Relaxed structures from a DFT study of MoO2(NH2)Cl2 adsorbed on Mo/N-terminated β-Mo2N(001)

They can include metastable forms and reference structures, such as a clean host or a free molecule. Learned potentials proposed many of the starting structures, and made any amorphous part.

A slab (Cl2H2Mo73N37O2), relaxed in rev-vdW-DF2 with the first 72 atoms held:
116
Lattice="12.0037 0 0 -3.0009 9.0027 0 0 0 27.5" pbc="T T F"
Mo 1.511 1.5 6
Mo 7.512 1.5 6
Mo -1.49 4.501 6
Mo 4.511 4.501 6
Mo 1.51 7.502 6
Mo 7.512 7.502 6
N 0.01 0 6.094
N 6.012 0 6.094
N 3.011 3.001 6.094
N 9.013 3.001 6.094
N 0.01 6.002 6.094
N 6.012 6.002 6.094
Mo 4.511 1.5 6.189
Mo 10.513 1.5 6.189
Mo 1.511 4.501 6.189
Mo 7.512 4.501 6.189
Mo -1.49 7.502 6.189
Mo 4.511 7.502 6.189
Mo 3.011 0 7.997
Mo 9.013 0 7.997
Mo 0.01 3.001 7.997
Mo 6.012 3.001 7.997
Mo 3.011 6.002 7.997
Mo 9.013 6.002 7.997
N 1.511 1.5 8.091
N 7.512 1.5 8.091
N -1.49 4.501 8.091
N 4.511 4.501 8.091
N 1.51 7.502 8.091
N 7.512 7.502 8.091
Mo 0.01 0 8.185
Mo 6.012 0 8.185
Mo 3.011 3.001 8.185
Mo 9.013 3.001 8.185
Mo 0.01 6.002 8.185
Mo 6.012 6.002 8.185
Mo 4.511 1.5 9.993
Mo 10.513 1.5 9.993
Mo 1.511 4.501 9.993
Mo 7.512 4.501 9.993
Mo -1.49 7.502 9.993
Mo 4.511 7.502 9.993
N 3.011 0 10.088
N 9.013 0 10.088
N 0.01 3.001 10.088
N 6.012 3.001 10.088
N 3.011 6.002 10.088
N 9.013 6.002 10.088
Mo 1.511 1.5 10.182
Mo 7.512 1.5 10.182
Mo -1.49 4.501 10.182
Mo 4.511 4.501 10.182
Mo 1.51 7.502 10.182
Mo 7.512 7.502 10.182
Mo 0.01 0 11.99
Mo 6.012 0 11.99
Mo 3.011 3.001 11.99
Mo 9.013 3.001 11.99
Mo 0.01 6.002 11.99
Mo 6.012 6.002 11.99
N 4.511 1.5 12.084
N 10.513 1.5 12.084
N 1.511 4.501 12.084
N 7.512 4.501 12.084
N -1.49 7.502 12.084
N 4.511 7.502 12.084
Mo 3.011 0 12.178
Mo 9.013 0 12.178
Mo 0.01 3.001 12.178
Mo 6.012 3.001 12.178
Mo 3.011 6.002 12.178
Mo 9.013 6.002 12.178
N 0.005 0.004 14.027
N 6.015 0.002 14.046
N 8.996 3.009 14.043
N 0.015 5.996 14.032
Mo 1.497 1.471 14.149
N 3.022 2.986 14.051
Mo -1.475 4.506 14.106
N 6.01 6.004 14.055
Mo 1.499 7.492 14.102
Mo 7.526 7.534 14.145
Mo 7.498 1.508 14.156
Mo 4.516 4.495 14.16
Mo 4.536 1.521 14.259
Mo 10.516 1.516 14.261
Mo 1.503 4.49 14.265
Mo 7.476 4.48 14.255
Mo -1.484 7.492 14.256
Mo 4.516 7.509 14.259
Mo 6.049 0.015 16.041
Mo 8.997 0.004 15.967
Mo 0.007 3.001 15.958
Mo 3.005 3.045 16.04
Mo 6.012 3.013 15.966
Mo 9.015 2.959 16.032
Mo 3.029 6.013 15.958
Mo 5.964 6.004 16.047
Mo 9.038 6.043 16.049
Mo -0.001 8.975 16.066
N 10.511 4.441 16.227
Mo -0.054 6.06 16.2
N 1.57 7.491 16.196
Mo -2.921 8.95 16.16
N 1.511 1.549 16.252
N 7.441 7.531 16.258
N 7.5 1.52 16.35
N 4.514 4.494 16.356
O 9.052 6.09 18.044
O -0.032 6.133 18.123
Mo -1.566 7.281 18.122
N -2.884 8.997 18.28
Cl 3.229 0.174 18.468
H 0.538 0.808 18.736
H 8.285 8.739 18.816
Cl -1.633 7.199 20.501

A slab (Cl2H2Mo73N37O2), relaxed in rev-vdW-DF2 with the first 72 atoms held:
116
Lattice="12.0037 0 0 -3.0009 9.0027 0 0 0 27.5" pbc="T T F"
Mo 1.511 1.5 6
Mo 7.512 1.5 6
Mo -1.49 4.501 6
Mo 4.511 4.501 6
Mo 1.51 7.502 6
Mo 7.512 7.502 6
N 0.01 0 6.094
N 6.012 0 6.094
N 3.011 3.001 6.094
N 9.013 3.001 6.094
N 0.01 6.002 6.094
N 6.012 6.002 6.094
Mo 4.511 1.5 6.189
Mo 10.513 1.5 6.189
Mo 1.511 4.501 6.189
Mo 7.512 4.501 6.189
Mo -1.49 7.502 6.189
Mo 4.511 7.502 6.189
Mo 3.011 0 7.997
Mo 9.013 0 7.997
Mo 0.01 3.001 7.997
Mo 6.012 3.001 7.997
Mo 3.011 6.002 7.997
Mo 9.013 6.002 7.997
N 1.511 1.5 8.091
N 7.512 1.5 8.091
N -1.49 4.501 8.091
N 4.511 4.501 8.091
N 1.51 7.502 8.091
N 7.512 7.502 8.091
Mo 0.01 0 8.185
Mo 6.012 0 8.185
Mo 3.011 3.001 8.185
Mo 9.013 3.001 8.185
Mo 0.01 6.002 8.185
Mo 6.012 6.002 8.185
Mo 4.511 1.5 9.993
Mo 10.513 1.5 9.993
Mo 1.511 4.501 9.993
Mo 7.512 4.501 9.993
Mo -1.49 7.502 9.993
Mo 4.511 7.502 9.993
N 3.011 0 10.088
N 9.013 0 10.088
N 0.01 3.001 10.088
N 6.012 3.001 10.088
N 3.011 6.002 10.088
N 9.013 6.002 10.088
Mo 1.511 1.5 10.182
Mo 7.512 1.5 10.182
Mo -1.49 4.501 10.182
Mo 4.511 4.501 10.182
Mo 1.51 7.502 10.182
Mo 7.512 7.502 10.182
Mo 0.01 0 11.99
Mo 6.012 0 11.99
Mo 3.011 3.001 11.99
Mo 9.013 3.001 11.99
Mo 0.01 6.002 11.99
Mo 6.012 6.002 11.99
N 4.511 1.5 12.084
N 10.513 1.5 12.084
N 1.511 4.501 12.084
N 7.512 4.501 12.084
N -1.49 7.502 12.084
N 4.511 7.502 12.084
Mo 3.011 0 12.178
Mo 9.013 0 12.178
Mo 0.01 3.001 12.178
Mo 6.012 3.001 12.178
Mo 3.011 6.002 12.178
Mo 9.013 6.002 12.178
N 5.995 0.009 14.045
N 9.015 2.996 14.02
N 6.006 6.008 14.036
Mo 7.531 1.506 14.111
N 3.007 2.999 14.051
Mo 4.519 4.519 14.104
Mo 10.5 4.486 14.134
N 0.011 6.001 14.053
N -2.981 8.989 14.053
Mo 1.522 1.493 14.158
Mo 1.503 7.506 14.159
Mo 7.503 7.478 14.151
Mo 4.483 1.486 14.26
Mo 10.499 1.479 14.264
Mo 1.512 4.508 14.261
Mo 7.509 4.484 14.251
Mo -1.466 7.522 14.261
Mo 4.513 7.527 14.26
Mo 3.006 0.001 15.968
Mo 0.01 0.057 16.04
Mo 0.023 3.012 15.966
Mo 2.95 3.001 16.045
Mo 0.05 6.024 16.046
Mo 3.002 6.002 15.963
Mo 3.002 8.974 16.035
Mo 6.013 8.996 15.969
Mo 6.037 3.056 16.1
Mo 6.071 5.974 16.122
Mo 8.979 5.961 16.107
N 7.518 1.435 16.231
Mo 8.946 3.063 16.159
N -1.425 4.497 16.247
N 4.446 4.52 16.201
N 7.534 7.554 16.261
N 1.515 1.494 16.36
N 1.504 7.521 16.356
O 6.037 3.136 18.061
O 8.957 3.106 18.119
Mo 7.519 4.291 18.124
N 8.912 5.966 18.23
Cl 5.811 6.204 18.52
H 9.753 5.686 18.743
H 8.541 6.813 18.669
Cl 7.609 4.204 20.503

A slab (Cl2H2Mo73N37O2), relaxed in rev-vdW-DF2 with the first 72 atoms held:
116
Lattice="12.0037 0 0 -3.0009 9.0027 0 0 0 27.5" pbc="T T F"
Mo 1.511 1.5 6
Mo 7.512 1.5 6
Mo -1.49 4.501 6
Mo 4.511 4.501 6
Mo 1.51 7.502 6
Mo 7.512 7.502 6
N 0.01 0 6.094
N 6.012 0 6.094
N 3.011 3.001 6.094
N 9.013 3.001 6.094
N 0.01 6.002 6.094
N 6.012 6.002 6.094
Mo 4.511 1.5 6.189
Mo 10.513 1.5 6.189
Mo 1.511 4.501 6.189
Mo 7.512 4.501 6.189
Mo -1.49 7.502 6.189
Mo 4.511 7.502 6.189
Mo 3.011 0 7.997
Mo 9.013 0 7.997
Mo 0.01 3.001 7.997
Mo 6.012 3.001 7.997
Mo 3.011 6.002 7.997
Mo 9.013 6.002 7.997
N 1.511 1.5 8.091
N 7.512 1.5 8.091
N -1.49 4.501 8.091
N 4.511 4.501 8.091
N 1.51 7.502 8.091
N 7.512 7.502 8.091
Mo 0.01 0 8.185
Mo 6.012 0 8.185
Mo 3.011 3.001 8.185
Mo 9.013 3.001 8.185
Mo 0.01 6.002 8.185
Mo 6.012 6.002 8.185
Mo 4.511 1.5 9.993
Mo 10.513 1.5 9.993
Mo 1.511 4.501 9.993
Mo 7.512 4.501 9.993
Mo -1.49 7.502 9.993
Mo 4.511 7.502 9.993
N 3.011 0 10.088
N 9.013 0 10.088
N 0.01 3.001 10.088
N 6.012 3.001 10.088
N 3.011 6.002 10.088
N 9.013 6.002 10.088
Mo 1.511 1.5 10.182
Mo 7.512 1.5 10.182
Mo -1.49 4.501 10.182
Mo 4.511 4.501 10.182
Mo 1.51 7.502 10.182
Mo 7.512 7.502 10.182
Mo 0.01 0 11.99
Mo 6.012 0 11.99
Mo 3.011 3.001 11.99
Mo 9.013 3.001 11.99
Mo 0.01 6.002 11.99
Mo 6.012 6.002 11.99
N 4.511 1.5 12.084
N 10.513 1.5 12.084
N 1.511 4.501 12.084
N 7.512 4.501 12.084
N -1.49 7.502 12.084
N 4.511 7.502 12.084
Mo 3.011 0 12.178
Mo 9.013 0 12.178
Mo 0.01 3.001 12.178
Mo 6.012 3.001 12.178
Mo 3.011 6.002 12.178
Mo 9.013 6.002 12.178
N 3.021 2.99 14.027
N 0.007 6.006 14.017
N -0.004 0.012 14.051
Mo 1.52 1.517 14.108
N 9.014 3.002 14.057
Mo -1.468 4.521 14.142
Mo 4.499 4.484 14.118
N 6.013 5.999 14.056
Mo 1.495 7.474 14.143
N 3.027 8.983 14.053
Mo 7.522 1.494 14.162
Mo 1.508 4.502 14.232
Mo 7.499 7.514 14.159
Mo 4.518 1.467 14.254
Mo 10.485 1.484 14.264
Mo 7.511 4.497 14.267
Mo -1.482 7.527 14.261
Mo 4.54 7.519 14.265
Mo 3.006 0.002 15.958
Mo 6.018 0.033 16.042
Mo 9.012 0.001 15.972
Mo 6.024 3 15.968
Mo 6.06 6.012 16.049
Mo 8.996 6.005 15.962
Mo 9.009 8.958 16.04
Mo 2.983 3.031 16.101
Mo 8.974 2.997 16.05
Mo 0.062 3.056 16.13
Mo 2.965 5.94 16.135
Mo 0.06 5.957 16.139
N 1.504 1.451 16.217
N 4.582 4.49 16.224
N 10.443 4.53 16.255
N 1.503 7.56 16.263
N 7.521 1.489 16.358
N 7.502 7.519 16.361
O 0.14 3.163 18.078
Mo 1.556 4.455 18.123
O 2.857 5.862 18.082
N 0.056 5.96 18.238
Cl 3.295 2.701 18.489
H -0.749 5.593 18.753
H 0.424 6.763 18.756
Cl 1.457 4.549 20.505

A slab (Cl2H2Mo73N37O2), relaxed in rev-vdW-DF2 with the first 72 atoms held:
116
Lattice="12.0037 0 0 -3.0009 9.0027 0 0 0 27.5" pbc="T T F"
Mo 1.511 1.5 6
Mo 7.512 1.5 6
Mo -1.49 4.501 6
Mo 4.511 4.501 6
Mo 1.51 7.502 6
Mo 7.512 7.502 6
N 0.01 0 6.094
N 6.012 0 6.094
N 3.011 3.001 6.094
N 9.013 3.001 6.094
N 0.01 6.002 6.094
N 6.012 6.002 6.094
Mo 4.511 1.5 6.189
Mo 10.513 1.5 6.189
Mo 1.511 4.501 6.189
Mo 7.512 4.501 6.189
Mo -1.49 7.502 6.189
Mo 4.511 7.502 6.189
Mo 3.011 0 7.997
Mo 9.013 0 7.997
Mo 0.01 3.001 7.997
Mo 6.012 3.001 7.997
Mo 3.011 6.002 7.997
Mo 9.013 6.002 7.997
N 1.511 1.5 8.091
N 7.512 1.5 8.091
N -1.49 4.501 8.091
N 4.511 4.501 8.091
N 1.51 7.502 8.091
N 7.512 7.502 8.091
Mo 0.01 0 8.185
Mo 6.012 0 8.185
Mo 3.011 3.001 8.185
Mo 9.013 3.001 8.185
Mo 0.01 6.002 8.185
Mo 6.012 6.002 8.185
Mo 4.511 1.5 9.993
Mo 10.513 1.5 9.993
Mo 1.511 4.501 9.993
Mo 7.512 4.501 9.993
Mo -1.49 7.502 9.993
Mo 4.511 7.502 9.993
N 3.011 0 10.088
N 9.013 0 10.088
N 0.01 3.001 10.088
N 6.012 3.001 10.088
N 3.011 6.002 10.088
N 9.013 6.002 10.088
Mo 1.511 1.5 10.182
Mo 7.512 1.5 10.182
Mo -1.49 4.501 10.182
Mo 4.511 4.501 10.182
Mo 1.51 7.502 10.182
Mo 7.512 7.502 10.182
Mo 0.01 0 11.99
Mo 6.012 0 11.99
Mo 3.011 3.001 11.99
Mo 9.013 3.001 11.99
Mo 0.01 6.002 11.99
Mo 6.012 6.002 11.99
N 4.511 1.5 12.084
N 10.513 1.5 12.084
N 1.511 4.501 12.084
N 7.512 4.501 12.084
N -1.49 7.502 12.084
N 4.511 7.502 12.084
Mo 3.011 0 12.178
Mo 9.013 0 12.178
Mo 0.01 3.001 12.178
Mo 6.012 3.001 12.178
Mo 3.011 6.002 12.178
Mo 9.013 6.002 12.178
N -0.001 0.007 14.047
N 3.015 2.993 14.03
N 0.004 6.007 14.029
N 6.012 6.002 14.047
N 3.023 8.994 14.044
Mo 1.526 1.514 14.138
N 9.011 3 14.051
Mo -1.478 4.521 14.135
Mo 4.496 4.488 14.107
Mo 1.498 7.489 14.112
Mo 7.52 1.488 14.157
Mo 4.55 7.534 14.246
Mo 7.503 7.507 14.158
Mo 4.497 1.497 14.268
Mo 10.476 1.47 14.251
Mo 1.518 4.508 14.26
Mo 7.518 4.508 14.256
Mo -1.475 7.506 14.268
Mo 3.008 0 15.963
Mo 6.01 0.043 16.033
Mo 9.022 0.007 15.967
Mo 6.03 3.013 15.958
Mo 8.962 2.991 16.041
Mo 3.013 5.996 16.047
Mo 6.056 6.011 16.042
Mo 9 5.988 15.968
Mo 9.014 8.956 16.033
Mo 0.024 3.023 16.075
Mo 2.933 3.061 16.193
N 4.571 4.485 16.204
N 10.45 4.502 16.248
Mo 0.082 5.934 16.191
N 1.509 7.554 16.215
N 1.496 1.446 16.257
N 7.516 1.486 16.351
N 7.509 7.511 16.352
O 2.833 3.116 18.133
Mo 1.557 4.546 18.133
O 0.138 5.835 18.13
N 0.053 3.055 18.184
Cl 3.305 6.275 18.448
H 0.402 2.232 18.683
H -0.769 3.409 18.682
Cl 1.449 4.441 20.51
